Relaxed structures: Fm-3m LiCl(100) on R-3m CsICl2(12-32)

11 cells of LiCl(100) on 2 of CsICl2(12-32), with [013] along [2-201]; the film is strained by +3.0% and −3.0% in the plane and +0.3% along its normal. The learned potential PET-MAD placed the film on the substrate, for up to three pairs of terminations. DFT then relaxed up to 6 Å on each side of the interface, with the rest of the substrate held and the rest of the film rigid, and the same atoms of each slab alone.

The interface (128 Cl, 20 Cs, 20 I and 88 Li atoms), relaxed in r2SCAN+rVV10:
256
Lattice="8.2779 0 0 3.3555 17.1558 0 0 0 53.76" pbc="T T F"
Cl 5.348 4.786 7.096
Cl 2.887 13.364 7.096
I 4.004 6.817 7.817
I 9.821 15.395 7.817
Cs 8.138 6.771 8.18
Cs 5.677 15.349 8.18
Cl 5.125 0.281 8.641
Cl 2.664 8.859 8.641
Cl 0.815 1.179 9.026
Cl 6.631 9.757 9.026
I 7.766 3.172 9.859
I 5.305 11.75 9.859
Cs 3.674 3.181 9.969
Cs 9.49 11.758 9.969
Cl 6.451 5.209 10.745
Cl 3.99 13.787 10.745
Cl 1.817 6.065 11.083
Cl 7.634 14.643 11.083
Cs 4.678 8.162 11.827
Cs 10.494 16.74 11.827
I 8.835 8.143 11.903
I 6.373 16.721 11.903
Cl 1.762 1.639 12.697
Cl 7.579 10.217 12.697
Cl 5.398 2.466 13.019
Cl 2.936 11.044 13.019
I 4.139 4.534 13.826
Cs 8.278 4.534 13.826
Cs 5.817 13.112 13.826
I 9.956 13.112 13.826
Cl 2.88 6.602 14.633
Cl 8.697 15.18 14.633
Cl 6.516 7.429 14.956
Cl 4.055 16.007 14.956
Cs 3.58 0.919 15.763
I 7.719 0.919 15.763
I 5.257 9.497 15.763
Cs 9.396 9.497 15.763
Cl 6.46 2.987 16.57
Cl 3.999 11.565 16.57
Cl 1.818 3.814 16.892
Cl 7.634 12.392 16.892
Cs 4.698 5.882 17.699
I 8.837 5.882 17.699
I 6.376 14.46 17.699
Cs 10.515 14.46 17.699
Cl 7.579 7.95 18.506
Cl 5.117 16.528 18.506
Cl 5.397 0.199 18.829
Cl 2.936 8.777 18.829
I 4.139 2.267 19.636
Cs 8.278 2.267 19.636
Cs 5.817 10.845 19.636
I 9.956 10.845 19.636
Cl 2.88 4.335 20.443
Cl 8.697 12.913 20.443
Cl 6.593 5.234 20.701
Cl 4.094 13.674 20.867
I 5.312 7.288 21.546
Cs 9.427 7.22 21.64
I 11.104 15.761 21.618
Cs 6.952 15.783 21.731
Cl 6.492 0.686 22.367
Cl 4.028 9.325 22.389
Cl 1.864 1.592 22.686
Cl 7.616 10.194 22.778
Cs 4.801 3.614 23.23
I 8.78 3.597 23.618
I 6.353 12.22 23.745
Cs 10.406 12.255 23.655
Cl 7.412 5.524 24.507
Cl 3.186 6.272 24.561
Cl 5.054 14.234 24.614
Cl 8.948 15.353 25.078
Cs 0.265 0.126 25.391
I 1.795 8.229 25.392
Cs 5.837 8.477 25.445
I 4.47 0.447 25.66
Cl 3.361 2.717 26.096
Cl 8.719 10.235 26.209
Li 3.495 3.465 28.582
Cl 6.006 2.751 28.727
Cl 1.01 4.322 28.701
Cl 4.354 5.925 28.651
Cl 7.617 7.466 28.663
Li 8.575 9.831 28.699
Cl 5.955 10.565 28.67
Cl 4.356 13.708 28.742
Cl 10.954 16.809 28.708
Li 1.885 6.659 28.847
Cl 2.752 9.038 28.845
Cl 9.356 12.203 28.839
Cl 7.655 15.232 28.806
Li 5.112 0.418 28.892
Cl 2.553 1.114 28.893
Li 6.833 5.101 28.87
Li 6.852 12.899 28.911
Li 10.13 14.488 28.941
Li 8.454 2.027 29.029
Li 3.523 11.386 28.978
Li 5.28 15.944 29.044
Li 5.147 8.226 29.07
Li 2.664 1.219 31.347
Li 5.937 2.791 31.283
Cl 3.501 3.554 31.299
Li 1.057 4.329 31.269
Cl 6.816 5.121 31.318
Li 4.335 5.858 31.264
Cl 1.852 6.667 31.318
Li 7.674 7.454 31.283
Li 2.656 9.022 31.331
Cl 8.472 9.789 31.308
Li 6.03 10.563 31.313
Li 9.316 12.129 31.317
Li 4.352 13.685 31.33
Li 7.684 15.242 31.332
Li 10.97 16.816 31.347
Cl 5.15 0.432 31.351
Cl 8.436 1.998 31.392
Cl 5.184 8.222 31.396
Cl 3.54 11.357 31.383
Cl 6.825 12.898 31.353
Cl 10.159 14.487 31.375
Cl 5.165 16.009 31.413
Li 5.146 0.432 33.891
Cl 2.665 1.212 33.891
Li 8.462 1.992 33.891
Cl 5.98 2.772 33.891
Li 3.499 3.552 33.891
Cl 1.018 4.332 33.891
Li 6.814 5.111 33.891
Cl 4.333 5.891 33.891
Li 1.851 6.671 33.891
Cl 7.648 7.451 33.891
Li 5.167 8.23 33.891
Cl 2.685 9.01 33.891
Li 8.482 9.79 33.891
Cl 6.001 10.57 33.891
Li 3.519 11.35 33.891
Cl 9.316 12.13 33.891
Li 6.834 12.909 33.891
Cl 4.353 13.689 33.891
Li 10.149 14.469 33.891
Cl 7.668 15.249 33.891
Li 5.187 16.029 33.891
Cl 10.983 16.808 33.891
Cl 5.146 0.432 36.439
Li 2.665 1.212 36.439
Cl 8.462 1.992 36.439
Li 5.98 2.772 36.439
Cl 3.499 3.552 36.439
Li 1.018 4.332 36.439
Cl 6.814 5.111 36.439
Li 4.333 5.891 36.439
Cl 1.851 6.671 36.439
Li 7.648 7.451 36.439
Cl 5.167 8.23 36.439
Li 2.685 9.01 36.439
Cl 8.482 9.79 36.439
Li 6.001 10.57 36.439
Cl 3.519 11.35 36.439
Li 9.316 12.13 36.439
Cl 6.834 12.909 36.439
Li 4.353 13.689 36.439
Cl 10.149 14.469 36.439
Li 7.668 15.249 36.439
Cl 5.187 16.029 36.439
Li 10.983 16.808 36.439
Li 5.146 0.432 38.987
Cl 2.665 1.212 38.987
Li 8.462 1.992 38.987
Cl 5.98 2.772 38.987
Li 3.499 3.552 38.987
Cl 1.018 4.332 38.987
Li 6.814 5.111 38.987
Cl 4.333 5.891 38.987
Li 1.851 6.671 38.987
Cl 7.648 7.451 38.987
Li 5.167 8.23 38.987
Cl 2.685 9.01 38.987
Li 8.482 9.79 38.987
Cl 6.001 10.57 38.987
Li 3.519 11.35 38.987
Cl 9.316 12.13 38.987
Li 6.834 12.909 38.987
Cl 4.353 13.689 38.987
Li 10.149 14.469 38.987
Cl 7.668 15.249 38.987
Li 5.187 16.029 38.987
Cl 10.983 16.808 38.987
Cl 5.146 0.432 41.535
Li 2.665 1.212 41.535
Cl 8.462 1.992 41.535
Li 5.98 2.772 41.535
Cl 3.499 3.552 41.535
Li 1.018 4.332 41.535
Cl 6.814 5.111 41.535
Li 4.333 5.891 41.535
Cl 1.851 6.671 41.535
Li 7.648 7.451 41.535
Cl 5.167 8.23 41.535
Li 2.685 9.01 41.535
Cl 8.482 9.79 41.535
Li 6.001 10.57 41.535
Cl 3.519 11.35 41.535
Li 9.316 12.13 41.535
Cl 6.834 12.909 41.535
Li 4.353 13.689 41.535
Cl 10.149 14.469 41.535
Li 7.668 15.249 41.535
Cl 5.187 16.029 41.535
Li 10.983 16.808 41.535
Li 5.16 0.434 44.12
Cl 2.664 1.211 44.056
Li 8.475 1.994 44.12
Cl 5.979 2.77 44.056
Li 3.512 3.553 44.12
Cl 1.016 4.33 44.056
Li 6.827 5.113 44.12
Cl 4.331 5.89 44.056
Li 1.864 6.672 44.12
Cl 7.646 7.449 44.056
Li 5.18 8.232 44.12
Cl 2.684 9.009 44.056
Li 8.495 9.792 44.12
Cl 5.999 10.569 44.056
Li 3.532 11.351 44.12
Cl 9.314 12.128 44.056
Li 6.847 12.911 44.12
Cl 4.351 13.688 44.056
Li 10.162 14.47 44.12
Cl 7.667 15.247 44.056
Li 5.2 16.03 44.12
Cl 10.982 16.807 44.056
Li 2.671 1.212 46.486
Li 5.986 2.772 46.486
Li 1.023 4.331 46.486
Li 4.338 5.891 46.486
Li 7.654 7.45 46.486
Li 2.691 9.01 46.486
Li 6.006 10.57 46.486
Li 9.321 12.129 46.486
Li 4.358 13.689 46.486
Li 7.674 15.249 46.486
Li 10.989 16.808 46.486
Cl 5.149 0.43 46.666
Cl 8.465 1.99 46.666
Cl 3.502 3.549 46.666
Cl 6.817 5.109 46.666
Cl 1.854 6.668 46.666
Cl 5.169 8.228 46.666
Cl 8.485 9.788 46.666
Cl 3.522 11.347 46.666
Cl 6.837 12.907 46.666
Cl 10.152 14.466 46.666
Cl 5.19 16.026 46.666

The strained slab of Fm-3m LiCl(100) alone (88 Cl and 88 Li atoms), relaxed in r2SCAN+rVV10:
176
Lattice="8.2779 0 0 3.3555 17.1558 0 0 0 32" pbc="T T F"
Cl 2.668 1.212 7.047
Cl 1.024 4.333 7.048
Cl 2.691 9.007 7.05
Cl 6.006 10.567 7.045
Cl 4.358 13.687 7.048
Cl 7.674 15.249 7.05
Cl 5.987 2.77 7.051
Cl 4.341 5.888 7.052
Cl 7.652 7.449 7.05
Cl 9.317 12.127 7.051
Cl 10.988 16.806 7.051
Li 5.157 0.432 7.237
Li 8.477 1.988 7.239
Li 3.502 3.557 7.237
Li 6.821 5.11 7.231
Li 1.853 6.673 7.24
Li 5.174 8.229 7.238
Li 8.483 9.793 7.236
Li 3.536 11.344 7.241
Li 6.845 12.912 7.236
Li 10.159 14.467 7.238
Li 5.194 16.03 7.237
Li 2.677 1.212 9.583
Li 5.992 2.773 9.583
Li 1.023 4.33 9.588
Li 4.342 5.887 9.582
Li 7.657 7.448 9.584
Li 2.697 9.01 9.583
Li 6.03 10.564 9.589
Li 9.326 12.13 9.584
Li 4.36 13.685 9.579
Li 7.677 15.247 9.582
Li 10.991 16.807 9.584
Cl 5.15 0.431 9.658
Cl 8.468 1.993 9.657
Cl 3.5 3.551 9.66
Cl 6.818 5.112 9.66
Cl 1.855 6.672 9.659
Cl 5.173 8.234 9.659
Cl 8.481 9.791 9.659
Cl 3.523 11.349 9.658
Cl 6.838 12.909 9.657
Cl 10.153 14.469 9.658
Cl 5.19 16.028 9.658
Li 5.15 0.433 12.181
Cl 2.669 1.213 12.181
Li 8.465 1.993 12.181
Cl 5.984 2.773 12.181
Li 3.503 3.552 12.181
Cl 1.021 4.332 12.181
Li 6.818 5.112 12.181
Cl 4.337 5.892 12.181
Li 1.855 6.672 12.181
Cl 7.652 7.451 12.181
Li 5.17 8.231 12.181
Cl 2.689 9.011 12.181
Li 8.486 9.791 12.181
Cl 6.004 10.571 12.181
Li 3.523 11.351 12.181
Cl 9.319 12.13 12.181
Li 6.838 12.91 12.181
Cl 4.357 13.69 12.181
Li 10.153 14.47 12.181
Cl 7.672 15.249 12.181
Li 5.191 16.029 12.181
Cl 10.987 16.809 12.181
Cl 5.15 0.433 14.729
Li 2.669 1.213 14.729
Cl 8.465 1.993 14.729
Li 5.984 2.773 14.729
Cl 3.503 3.552 14.729
Li 1.021 4.332 14.729
Cl 6.818 5.112 14.729
Li 4.337 5.892 14.729
Cl 1.855 6.672 14.729
Li 7.652 7.451 14.729
Cl 5.17 8.231 14.729
Li 2.689 9.011 14.729
Cl 8.486 9.791 14.729
Li 6.004 10.571 14.729
Cl 3.523 11.351 14.729
Li 9.319 12.13 14.729
Cl 6.838 12.91 14.729
Li 4.357 13.69 14.729
Cl 10.153 14.47 14.729
Li 7.672 15.249 14.729
Cl 5.191 16.029 14.729
Li 10.987 16.809 14.729
Li 5.15 0.433 17.277
Cl 2.669 1.213 17.277
Li 8.465 1.993 17.277
Cl 5.984 2.773 17.277
Li 3.503 3.552 17.277
Cl 1.021 4.332 17.277
Li 6.818 5.112 17.277
Cl 4.337 5.892 17.277
Li 1.855 6.672 17.277
Cl 7.652 7.451 17.277
Li 5.17 8.231 17.277
Cl 2.689 9.011 17.277
Li 8.486 9.791 17.277
Cl 6.004 10.571 17.277
Li 3.523 11.351 17.277
Cl 9.319 12.13 17.277
Li 6.838 12.91 17.277
Cl 4.357 13.69 17.277
Li 10.153 14.47 17.277
Cl 7.672 15.249 17.277
Li 5.191 16.029 17.277
Cl 10.987 16.809 17.277
Cl 5.15 0.433 19.825
Li 2.669 1.213 19.825
Cl 8.465 1.993 19.825
Li 5.984 2.773 19.825
Cl 3.503 3.552 19.825
Li 1.021 4.332 19.825
Cl 6.818 5.112 19.825
Li 4.337 5.892 19.825
Cl 1.855 6.672 19.825
Li 7.652 7.451 19.825
Cl 5.17 8.231 19.825
Li 2.689 9.011 19.825
Cl 8.486 9.791 19.825
Li 6.004 10.571 19.825
Cl 3.523 11.351 19.825
Li 9.319 12.13 19.825
Cl 6.838 12.91 19.825
Li 4.357 13.69 19.825
Cl 10.153 14.47 19.825
Li 7.672 15.249 19.825
Cl 5.191 16.029 19.825
Li 10.987 16.809 19.825
Cl 2.667 1.212 22.346
Cl 5.982 2.771 22.346
Cl 1.02 4.331 22.346
Cl 4.335 5.89 22.346
Cl 7.65 7.45 22.346
Cl 2.688 9.01 22.346
Cl 6.003 10.569 22.346
Cl 9.318 12.129 22.346
Cl 4.355 13.688 22.346
Cl 7.67 15.248 22.346
Cl 10.986 16.808 22.346
Li 5.163 0.435 22.41
Li 8.478 1.994 22.41
Li 3.516 3.554 22.41
Li 6.831 5.113 22.41
Li 1.868 6.673 22.41
Li 5.183 8.233 22.41
Li 8.498 9.792 22.41
Li 3.536 11.352 22.41
Li 6.851 12.912 22.41
Li 10.166 14.471 22.41
Li 5.204 16.031 22.41
Li 2.674 1.213 24.775
Li 5.989 2.772 24.775
Li 1.027 4.332 24.775
Li 4.342 5.892 24.775
Li 7.657 7.451 24.775
Li 2.695 9.011 24.775
Li 6.01 10.57 24.775
Li 9.325 12.13 24.775
Li 4.362 13.69 24.775
Li 7.677 15.249 24.775
Li 10.992 16.809 24.775
Cl 5.153 0.431 24.955
Cl 8.468 1.99 24.955
Cl 3.506 3.55 24.955
Cl 6.821 5.109 24.955
Cl 1.858 6.669 24.955
Cl 5.173 8.229 24.955
Cl 8.488 9.788 24.955
Cl 3.526 11.348 24.955
Cl 6.841 12.908 24.955
Cl 10.156 14.467 24.955
Cl 5.193 16.027 24.955
